Relaxed structures from a DFT study of a Si vacancy near the interface of Si3N4 on Si(001)

They can include metastable forms and reference structures, such as a clean host or a free molecule. Learned potentials proposed many of the starting structures, and made any amorphous part.

A periodic cell (H18N72Si162), relaxed in r2SCAN:
252
Lattice="11.5491 0 0 0 11.5491 0 0.5542 0.4135 28.1478" pbc="T T T"
Si 6.561 8.933 0.002
N 1.535 2.429 0.072
H 7.753 6.783 0.072
N 6.606 10.617 0.131
N 11.471 4.85 0.257
H 0.272 5.764 0.518
N 4.17 0.122 0.589
Si 9.754 0.418 0.798
N 4.801 4.599 0.776
Si 5.898 3.315 0.923
Si 9.93 4.52 1.039
Si 9.696 8.416 0.963
Si 2.524 11.453 1.208
Si 2.636 7.787 1.331
Si 5.035 7.933 1.409
Si 5.645 11.32 1.415
Si 1.899 2.043 1.86
Si 9.849 2.35 2.212
Si 5.424 5.8 2.162
Si 2.031 5.702 2.341
Si 9.696 6.383 2.37
Si 9.589 10.177 2.451
Si 5.942 1.798 2.605
Si 2.095 9.674 2.609
Si 5.665 9.612 2.928
Si 7.644 5.961 3.521
Si 3.806 2.134 3.595
Si 0.195 2.254 3.575
Si 7.976 2.129 3.722
Si 0.129 6.165 3.695
Si 11.583 9.931 3.762
Si 3.787 5.899 3.853
Si 7.778 9.815 3.913
Si 3.782 9.795 4.203
Si 7.814 4.096 5.021
Si 0.124 4.162 5.004
Si 0.135 0.336 5.069
Si 3.931 3.967 5.13
Si 7.724 7.805 5.114
Si 11.618 7.989 5.146
Si 7.82 0.248 5.19
Si 3.858 0.332 5.221
Si 3.901 7.774 5.316
Si 5.897 4.046 6.446
Si 9.753 4.092 6.408
Si 9.771 0.236 6.513
Si 5.86 0.281 6.528
Si 1.993 4.064 6.476
Si 9.687 7.861 6.485
Si 1.961 0.273 6.579
Si 1.949 7.889 6.584
Si 5.871 7.876 6.565
Si 9.736 2.196 7.843
Si 1.977 2.197 7.918
Si 5.897 2.188 7.901
Si 5.888 5.941 7.886
Si 1.994 5.955 7.902
Si 9.747 5.96 7.873
Si 2.014 9.835 7.901
Si 5.879 9.843 7.87
Si 9.723 9.807 7.861
Si 3.943 2.186 9.242
Si 7.836 2.185 9.25
Si 3.947 5.978 9.24
Si 7.816 5.96 9.247
Si 3.957 9.817 9.25
Si 11.621 2.184 9.284
Si 11.65 5.951 9.283
Si 7.802 9.821 9.256
Si 11.647 9.781 9.271
Si 3.969 0.22 10.557
Si 7.836 0.231 10.566
Si 11.653 0.205 10.571
Si 3.951 4.094 10.644
Si 3.965 7.879 10.646
Si 7.826 4.09 10.671
Si 11.664 4.083 10.699
Si 7.807 7.865 10.651
Si 11.676 7.851 10.682
Si 2.05 0.227 11.916
Si 5.901 0.253 11.899
Si 9.749 11.705 11.936
Si 5.869 4.104 12.015
Si 9.738 7.819 12.045
Si 2.064 4.097 12.062
Si 9.749 4.089 12.056
Si 2.07 7.858 12.074
Si 5.875 7.86 12.053
Si 2.11 2.121 13.329
Si 9.774 2.084 13.257
Si 5.853 2.151 13.303
Si 9.758 9.781 13.324
Si 2.039 9.877 13.301
Si 5.942 9.892 13.254
Si 5.854 5.939 13.528
Si 9.763 5.946 13.552
Si 2.105 5.954 13.565
Si 7.826 2.044 14.533
Si 11.703 2.039 14.589
Si 4.014 10.03 14.561
Si 7.831 9.762 14.664
Si 11.678 9.79 14.695
Si 3.996 2.204 14.78
Si 7.784 5.865 14.904
Si 11.732 5.941 14.96
Si 3.999 5.943 15.088
Si 7.836 11.739 15.929
Si 4.106 8.228 15.971
Si 11.634 11.732 16.017
Si 4.002 0.289 16.122
Si 7.863 3.763 16.094
Si 11.718 3.808 16.099
Si 7.758 7.886 16.141
Si 11.832 7.987 16.236
Si 3.993 3.816 16.568
H 9.611 9.797 17.142
Si 9.681 0.685 17.291
Si 9.806 3.164 17.294
Si 9.737 8.307 17.305
Si 2.361 8.669 17.417
Si 6.019 11.715 17.403
Si 1.99 11.782 17.407
Si 5.894 8.534 17.472
Si 6.174 3.233 17.676
Si 1.819 3.318 17.744
N 6.061 10.14 18.187
N 2.125 10.241 18.277
N 1.64 1.641 18.489
N 6.27 1.558 18.488
N 2.78 7.429 18.583
H 6.396 6.692 18.833
N 5.652 7.381 18.756
N 9.838 3.98 18.902
H 11.597 7.182 18.939
H 6.796 10.1 18.903
N 6.673 4.331 18.992
N 1.366 4.516 18.974
Si 9.958 11.156 19.412
N 4.045 5.088 19.494
Si 4.193 6.824 19.451
N 11.162 9.889 19.454
Si 1.371 7.321 19.581
Si 9.853 8.71 19.616
Si 8.257 4.047 19.701
Si 11.365 4.227 19.796
Si 1.276 10.142 19.821
Si 0.825 1.365 20.072
N 8.781 10.073 20.134
N 10.71 0.87 20.233
Si 6.44 1.69 20.253
Si 5.407 4.313 20.254
Si 2.5 4.869 20.32
H 10.091 1.647 20.435
N 7.872 2.594 20.642
N 1.649 8.724 20.599
N 0.57 2.917 20.708
N 5.147 2.717 20.768
N 1.64 11.537 20.828
N 1.769 6.316 20.853
H 4.045 10.244 20.886
N 9.342 7.749 20.99
N 8.432 5.018 21.116
H 6.163 8.659 21.064
N 4.184 7.159 21.237
N 10.991 5.049 21.306
N 6.037 0.574 21.559
Si 2.603 7.702 21.569
Si 8.393 9.206 21.607
N 5.809 5.111 21.74
H 6.541 5.808 21.689
Si 9.628 6.135 21.69
N 6.665 9.218 21.753
N 3.122 4.379 21.894
N 4.033 10.388 21.897
Si 8.372 3.552 22.024
Si 11.322 3.479 22.101
Si 4.941 1.81 22.23
Si 4.305 5.693 22.306
Si 5.743 10.571 22.309
Si 2.702 11.468 22.254
N 3.228 1.569 22.444
N 9.86 2.74 22.407
H 11.686 8.643 22.491
H 11.048 11.59 22.792
Si 2.577 3.11 22.936
N 11.373 7.896 23.102
N 2.452 7.99 23.168
N 9.021 9.52 23.234
N 0.894 3.064 23.293
N 9.294 6.419 23.406
N 8.082 3.784 23.744
Si 9.862 8.057 23.831
N 2.124 10.782 23.801
N 10.926 11.52 23.802
N 8.288 0.945 23.909
N 5.506 2.07 23.894
Si 9.202 2.401 23.946
N 4.248 5.875 24.033
Si 1.158 7.37 24.023
N 6.102 10.828 24.015
Si 9.275 11.059 24.188
H 4.481 7.879 24.266
Si 2.711 9.209 24.325
N 1.413 5.753 24.365
Si 6.643 0.884 24.474
N 3.148 3.497 24.5
Si 8.475 5.31 24.488
N 4.358 8.809 24.654
Si 0.822 11.472 24.771
Si 0.561 2.699 24.919
H 0.665 5.288 24.869
N 7.097 6.217 24.948
Si 2.887 5.137 24.983
N 10.39 2.546 25.101
Si 5.533 5.597 25.117
Si 4.544 2.792 25.204
Si 5.61 9.742 25.27
N 1.462 8.422 25.372
N 1.376 1.38 25.537
N 10.125 8.339 25.557
N 8.848 10.793 25.858
N 5.301 4.136 26.011
N 9.317 4.951 25.982
N 0.607 3.921 26.124
N 11.838 10.664 26.13
N 6.62 0.977 26.218
Si 10.458 3.735 26.295
N 7.035 8.814 26.254
Si 11.677 8.985 26.268
N 3.977 1.675 26.379
Si 6.824 7.066 26.449
Si 8.857 9.18 26.353
N 4.814 10.515 26.531
N 5.211 6.614 26.555
N 2.947 5.17 26.791
Si 5.089 0.561 27.027
Si 2.35 1.535 26.976
H 4.076 9.984 26.976
Si 8.05 11.896 27.026
Si 4.62 5.208 27.318
Si 1.587 4.339 27.488
Si 8.725 5.068 27.626
H 10.256 3.26 27.659
N 7.794 6.487 27.71
Si 12.022 10.982 27.813
N 9.103 1.29 27.862
N 2.118 11.623 27.903
N 7.748 3.7 28.047
N 11.586 9.19 28.027
H 8.281 2.775 28.052
H 2.8 8.399 28.052
N 8.829 8.941 28.058

A periodic cell (H18N72Si162, charge +2), relaxed in r2SCAN:
252
Lattice="11.5491 0 0 0 11.5491 0 0.5542 0.4135 28.1478" pbc="T T T"
N 1.51 2.495 0.082
N 6.566 10.625 0.094
N 11.505 4.856 0.33
H 0.285 5.789 0.546
N 4.152 0.059 0.579
N 4.179 4.41 0.681
Si 9.706 0.46 0.779
Si 9.901 4.532 1.02
Si 9.689 8.478 0.952
Si 2.657 10.978 1.021
Si 5.791 3.923 1.237
Si 2.888 7.504 1.254
Si 5.697 11.392 1.407
Si 5.269 7.814 1.538
Si 1.912 2.815 1.863
Si 2.986 5.075 1.855
Si 9.805 2.384 2.201
Si 9.75 6.425 2.343
Si 5.926 1.954 2.481
Si 9.602 10.213 2.457
Si 6.076 5.863 2.572
Si 2.134 9.387 2.626
Si 5.731 9.666 2.924
Si 0.181 2.319 3.52
Si 3.839 2.028 3.565
Si 7.929 2.162 3.705
Si 11.615 9.93 3.725
Si 4.114 5.729 3.866
Si 7.961 6.093 3.89
Si 11.37 6.181 3.977
Si 7.825 9.864 3.957
Si 3.835 9.726 4.186
Si 0.206 0.363 5.02
Si 0.181 4.125 5.061
Si 7.905 4.064 5.119
Si 3.866 0.263 5.215
Si 7.853 0.301 5.197
Si 4.006 3.837 5.17
Si 0.13 8.07 5.228
Si 3.928 7.689 5.269
Si 7.86 7.943 5.292
Si 5.886 0.262 6.522
Si 9.83 0.26 6.488
Si 5.96 3.993 6.507
Si 2.066 4.057 6.506
Si 9.803 4.077 6.51
Si 1.988 0.265 6.582
Si 5.888 7.845 6.58
Si 2.028 7.871 6.615
Si 9.76 7.924 6.643
Si 5.943 2.138 7.94
Si 2.025 2.179 7.936
Si 9.819 2.165 7.895
Si 2.041 5.942 7.934
Si 5.924 5.916 7.907
Si 9.804 5.962 7.937
Si 2.061 9.834 7.914
Si 5.893 9.826 7.871
Si 9.812 9.884 7.931
Si 3.984 2.173 9.265
Si 7.886 2.156 9.272
Si 11.688 2.167 9.328
Si 7.845 5.948 9.276
Si 11.705 5.941 9.327
Si 3.99 5.97 9.268
Si 3.992 9.817 9.272
Si 7.829 9.811 9.255
Si 11.719 9.793 9.323
Si 3.999 0.213 10.58
Si 7.874 0.207 10.585
Si 11.717 0.202 10.62
Si 3.982 4.081 10.662
Si 7.861 4.068 10.685
Si 11.708 4.07 10.731
Si 11.718 7.848 10.711
Si 3.994 7.876 10.662
Si 7.84 7.86 10.662
Si 5.931 0.246 11.911
Si 9.786 11.682 11.95
Si 2.097 0.222 11.959
Si 5.899 4.094 12.025
Si 2.101 4.089 12.088
Si 9.779 4.075 12.068
Si 2.105 7.849 12.098
Si 9.768 7.806 12.055
Si 5.903 7.854 12.062
Si 5.873 2.142 13.312
Si 9.794 2.067 13.259
Si 9.783 9.764 13.335
Si 2.066 9.865 13.322
Si 5.965 9.883 13.262
Si 2.138 2.117 13.354
Si 5.875 5.93 13.532
Si 2.131 5.945 13.584
Si 9.784 5.934 13.558
Si 7.845 2.031 14.532
Si 11.718 2.027 14.593
Si 4.037 10.022 14.571
Si 7.85 9.746 14.667
Si 11.696 9.777 14.703
Si 4.017 2.197 14.794
Si 7.801 5.854 14.904
Si 11.749 5.93 14.966
Si 4.019 5.933 15.099
Si 7.845 11.724 15.922
Si 4.118 8.218 15.974
Si 11.638 11.722 16.016
Si 4.009 0.279 16.127
Si 7.866 3.752 16.085
Si 11.715 3.797 16.096
Si 7.762 7.87 16.14
Si 11.837 7.976 16.237
Si 3.995 3.808 16.575
H 9.608 9.784 17.13
Si 9.682 0.676 17.285
Si 9.801 3.153 17.29
Si 9.738 8.294 17.3
Si 2.36 8.663 17.407
Si 6.024 11.699 17.394
Si 1.988 11.774 17.407
Si 5.9 8.523 17.474
Si 6.171 3.22 17.658
Si 1.807 3.301 17.74
N 6.073 10.128 18.182
N 2.115 10.231 18.267
N 6.273 1.547 18.465
N 1.627 1.629 18.488
N 2.77 7.417 18.565
H 6.39 6.678 18.836
N 5.648 7.369 18.753
N 9.821 3.971 18.894
H 11.583 7.167 18.914
H 6.806 10.092 18.901
N 6.657 4.323 18.97
N 1.341 4.5 18.962
Si 4.18 6.813 19.431
N 11.141 9.877 19.441
Si 9.939 11.145 19.403
N 4.024 5.077 19.472
Si 1.354 7.309 19.558
Si 9.835 8.698 19.608
Si 8.237 4.043 19.685
Si 11.344 4.218 19.79
Si 1.253 10.128 19.803
Si 0.798 1.353 20.066
N 8.759 10.062 20.12
N 10.683 0.859 20.231
Si 6.421 1.677 20.228
Si 5.384 4.294 20.223
Si 2.475 4.86 20.293
H 10.061 1.639 20.416
N 7.84 2.592 20.628
N 1.632 8.711 20.576
N 5.114 2.697 20.728
N 0.542 2.905 20.705
N 1.747 6.305 20.834
N 1.606 11.517 20.818
H 3.998 10.197 20.881
N 9.318 7.741 20.985
H 6.145 8.636 21.04
N 8.403 5.019 21.102
N 4.161 7.143 21.217
N 10.966 5.039 21.3
N 6.001 0.554 21.524
Si 2.581 7.691 21.545
Si 8.365 9.197 21.589
N 5.781 5.082 21.718
H 6.504 5.789 21.662
Si 9.604 6.126 21.68
N 6.638 9.199 21.732
N 3.082 4.352 21.862
N 3.999 10.365 21.889
Si 8.325 3.555 22.006
Si 11.28 3.466 22.09
Si 4.893 1.786 22.178
Si 2.668 11.448 22.233
Si 4.272 5.671 22.26
Si 5.714 10.553 22.274
N 3.183 1.548 22.401
N 9.813 2.745 22.399
H 11.64 8.673 22.465
H 11.048 11.596 22.8
Si 2.515 3.077 22.886
N 11.337 7.923 23.076
N 2.42 7.998 23.144
N 8.989 9.52 23.226
N 0.836 3.021 23.292
N 9.278 6.408 23.407
N 8.024 3.779 23.728
Si 9.831 8.056 23.813
N 2.11 10.791 23.812
N 10.913 11.521 23.809
N 8.25 0.931 23.869
N 5.448 2.03 23.852
Si 9.145 2.397 23.923
N 4.188 5.871 23.981
Si 1.117 7.37 23.977
N 6.077 10.809 23.984
H 4.449 7.874 24.249
Si 9.252 11.06 24.158
N 1.332 5.734 24.257
Si 2.684 9.201 24.308
Si 6.608 0.869 24.423
N 3.082 3.468 24.448
Si 8.415 5.308 24.468
N 4.326 8.792 24.666
H 0.573 5.278 24.752
Si 0.813 11.487 24.776
Si 12.035 2.693 24.924
Si 2.808 5.123 24.866
N 7.04 6.236 24.898
N 10.314 2.511 25.104
Si 4.484 2.77 25.135
Si 5.486 5.587 25.052
Si 5.587 9.737 25.239
N 1.435 8.394 25.356
N 10.105 8.345 25.55
N 1.324 1.403 25.602
N 8.832 10.807 25.839
N 5.241 4.11 25.907
N 9.205 4.92 25.991
N 12.027 3.934 26.118
N 11.858 10.655 26.134
N 6.596 0.981 26.175
Si 11.665 8.975 26.25
Si 10.333 3.699 26.297
N 6.998 8.82 26.255
Si 8.835 9.194 26.325
N 3.946 1.693 26.393
Si 6.761 7.059 26.416
N 5.168 6.546 26.539
N 4.784 10.529 26.497
N 2.829 5.174 26.647
H 4.027 9.983 26.883
Si 5.084 0.574 26.975
Si 2.334 1.593 27.018
Si 8.026 11.91 26.995
Si 4.477 5.107 27.165
Si 1.503 4.37 27.405
Si 8.637 5.119 27.635
H 10.127 3.269 27.678
N 7.783 6.582 27.672
Si 11.943 10.991 27.807
N 9.044 1.307 27.868
H 3.052 8.256 28
N 8.839 8.989 28.043
N 11.591 9.198 28.029
N 2.057 11.677 27.986
H 7.766 3.001 28.085
N 7.464 3.979 28.133
H 8.363 7.324 28.054
Si 7.113 9.349 28.136

A periodic cell (H18N72Si162, charge +1, net moment 1 μB), relaxed in r2SCAN:
252
Lattice="11.5491 0 0 0 11.5491 0 0.5542 0.4135 28.1478" pbc="T T T"
N 1.462 2.372 0.029
Si 6.633 8.996 0.034
N 6.617 10.681 0.117
N 11.452 4.74 0.356
H 0.151 5.722 0.416
N 4.181 0.156 0.563
Si 9.777 0.393 0.763
N 3.869 4.583 0.879
Si 9.756 8.416 0.934
Si 9.841 4.446 1.047
Si 3.016 7.851 1.215
Si 2.562 11.389 1.152
Si 5.559 4.06 1.345
Si 5.691 11.479 1.387
Si 5.355 7.938 1.574
Si 1.848 1.948 1.804
Si 2.844 5.678 2.041
Si 9.802 2.309 2.232
Si 9.898 6.366 2.365
Si 5.898 2.033 2.504
Si 9.682 10.149 2.464
Si 6.111 5.976 2.596
Si 2.221 9.604 2.589
Si 5.793 9.78 2.946
Si 0.189 2.188 3.541
Si 0.453 5.983 3.484
Si 3.834 2.095 3.616
Si 7.918 2.191 3.711
Si 0.146 9.851 3.726
Si 8.068 6.121 3.834
Si 4.2 5.901 3.94
Si 7.887 9.895 3.958
Si 3.889 9.816 4.199
Si 0.216 0.274 5.047
Si 0.258 4.102 4.959
Si 0.268 7.854 5.035
Si 7.962 4.106 5.103
Si 7.888 0.327 5.203
Si 4.047 3.928 5.151
Si 3.907 0.328 5.252
Si 4.016 7.805 5.338
Si 7.935 7.949 5.274
Si 9.905 4.076 6.431
Si 9.858 0.248 6.503
Si 5.93 0.284 6.538
Si 6.01 4.039 6.481
Si 2.098 4.055 6.468
Si 9.915 7.875 6.511
Si 2.015 0.259 6.594
Si 2.056 7.88 6.58
Si 5.989 7.891 6.601
Si 2.059 2.19 7.921
Si 5.986 2.178 7.925
Si 9.863 2.186 7.863
Si 2.077 5.944 7.901
Si 5.969 5.94 7.904
Si 9.853 5.957 7.882
Si 2.083 9.827 7.909
Si 9.87 9.825 7.87
Si 5.954 9.855 7.891
Si 4.021 2.18 9.248
Si 7.935 2.174 9.25
Si 4.02 5.975 9.246
Si 7.907 5.955 9.247
Si 7.905 9.804 9.236
Si 11.721 2.184 9.311
Si 0.189 5.954 9.297
Si 0.194 9.797 9.31
Si 4.026 9.813 9.258
Si 4.028 0.215 10.563
Si 7.916 0.213 10.557
Si 11.739 0.214 10.604
Si 4.009 4.087 10.646
Si 4.02 7.875 10.649
Si 7.878 7.86 10.648
Si 7.894 4.08 10.669
Si 11.734 4.086 10.713
Si 11.742 7.853 10.696
Si 2.122 0.227 11.942
Si 5.968 0.241 11.887
Si 9.813 11.697 11.942
Si 5.928 4.098 12.009
Si 5.933 7.851 12.045
Si 2.126 4.097 12.073
Si 9.807 4.087 12.059
Si 9.796 7.811 12.051
Si 2.128 7.852 12.086
Si 5.984 9.881 13.247
Si 2.152 2.123 13.341
Si 5.891 2.14 13.292
Si 9.81 2.08 13.256
Si 9.799 9.774 13.326
Si 2.083 9.869 13.311
Si 5.892 5.931 13.521
Si 9.801 5.94 13.555
Si 2.146 5.95 13.574
Si 7.854 2.037 14.529
Si 11.734 2.037 14.591
Si 4.055 10.02 14.564
Si 7.862 9.748 14.664
Si 11.713 9.782 14.697
Si 4.032 2.199 14.784
Si 7.812 5.856 14.902
Si 11.764 5.933 14.963
Si 4.033 5.935 15.091
Si 7.849 11.728 15.918
Si 4.122 8.218 15.974
Si 11.642 11.728 16.01
Si 4.012 0.281 16.119
Si 7.861 3.754 16.089
Si 11.714 3.803 16.101
Si 7.769 7.872 16.139
Si 11.842 7.979 16.234
Si 3.994 3.809 16.57
H 9.613 9.783 17.136
Si 9.685 0.675 17.286
Si 9.795 3.157 17.295
Si 9.743 8.294 17.304
Si 2.363 8.663 17.412
Si 6.024 11.704 17.398
Si 1.988 11.777 17.412
Si 5.9 8.52 17.481
Si 6.161 3.225 17.67
Si 1.801 3.305 17.75
N 6.074 10.131 18.178
N 2.106 10.233 18.269
N 6.259 1.548 18.474
N 1.618 1.631 18.491
N 2.772 7.419 18.572
N 5.643 7.374 18.766
N 9.806 3.973 18.899
H 6.396 6.7 18.876
H 11.586 7.169 18.909
H 6.793 10.095 18.913
N 6.641 4.326 18.982
N 1.334 4.5 18.974
Si 9.928 11.136 19.408
N 4.013 5.078 19.485
Si 4.176 6.812 19.451
N 11.133 9.871 19.451
Si 1.353 7.31 19.56
Si 9.823 8.69 19.618
Si 8.221 4.042 19.696
Si 11.329 4.222 19.798
Si 1.245 10.129 19.811
Si 0.783 1.354 20.073
N 8.747 10.053 20.119
N 10.668 0.855 20.233
Si 6.395 1.678 20.245
Si 5.369 4.297 20.243
Si 2.467 4.86 20.312
H 10.045 1.633 20.422
N 7.816 2.593 20.636
N 1.631 8.711 20.578
N 5.089 2.699 20.738
N 0.516 2.905 20.707
N 1.736 6.306 20.838
N 1.595 11.519 20.819
H 3.995 10.22 20.882
N 9.291 7.731 20.988
N 8.38 5.019 21.109
H 6.108 8.645 21.057
N 4.155 7.136 21.237
N 10.944 5.043 21.306
N 5.975 0.562 21.542
Si 2.575 7.688 21.553
Si 8.341 9.188 21.593
N 5.76 5.077 21.744
H 6.484 5.783 21.7
Si 9.578 6.121 21.703
N 6.616 9.211 21.735
N 3.063 4.352 21.885
N 3.983 10.365 21.893
Si 8.291 3.561 22.019
Si 11.251 3.467 22.095
Si 4.873 1.8 22.204
Si 2.651 11.443 22.247
Si 4.255 5.665 22.311
Si 5.693 10.561 22.3
N 3.162 1.548 22.419
N 9.781 2.754 22.402
H 11.605 8.643 22.464
H 11.005 11.585 22.762
Si 2.485 3.075 22.911
N 11.305 7.884 23.067
N 2.405 7.974 23.15
N 8.965 9.502 23.219
N 0.801 3.02 23.292
N 9.226 6.392 23.434
N 7.986 3.775 23.736
N 8.214 0.928 23.845
Si 9.803 8.038 23.823
N 2.074 10.76 23.796
N 10.872 11.508 23.771
N 5.434 2.065 23.869
Si 9.107 2.391 23.923
N 4.164 5.858 24.037
Si 1.093 7.35 23.976
N 6.045 10.82 24.006
Si 9.214 11.055 24.139
N 1.297 5.716 24.268
H 4.442 7.868 24.277
Si 2.666 9.182 24.315
Si 6.584 0.884 24.442
N 3.044 3.466 24.471
Si 8.357 5.29 24.515
N 4.314 8.794 24.676
Si 0.76 11.452 24.748
H 0.54 5.265 24.773
Si 11.98 2.67 24.918
Si 2.764 5.112 24.911
N 6.985 6.213 24.973
N 10.263 2.494 25.109
Si 4.446 2.776 25.167
Si 5.428 5.58 25.165
N 1.417 8.377 25.344
Si 5.577 9.736 25.271
N 1.285 1.366 25.533
N 10.088 8.326 25.544
N 8.798 10.802 25.807
N 5.125 4.119 26.019
N 11.98 3.899 26.116
N 9.112 4.853 26.051
N 11.794 10.634 26.11
N 6.604 1.016 26.191
Si 11.65 8.954 26.243
N 3.919 1.629 26.326
Si 10.286 3.661 26.333
N 7 8.823 26.271
Si 8.827 9.195 26.314
Si 6.733 7.074 26.487
N 4.812 10.523 26.536
N 5.134 6.554 26.64
N 2.732 5.185 26.688
Si 2.309 1.49 26.933
Si 5.078 0.577 26.998
H 4.046 10.02 26.962
Si 8.052 11.927 26.987
Si 4.345 5.165 27.294
Si 1.457 4.274 27.434
H 10.118 3.233 27.721
Si 8.517 5.095 27.695
N 7.806 6.633 27.71
N 9.149 1.263 27.83
Si 12.037 10.935 27.786
H 7.189 3.159 27.875
H 3.184 8.465 27.941
N 2.133 11.566 27.865
H 8.437 7.36 28.028
N 8.899 9.028 28.031
N 11.654 9.143 28.012
N 7.154 4.139 28.135
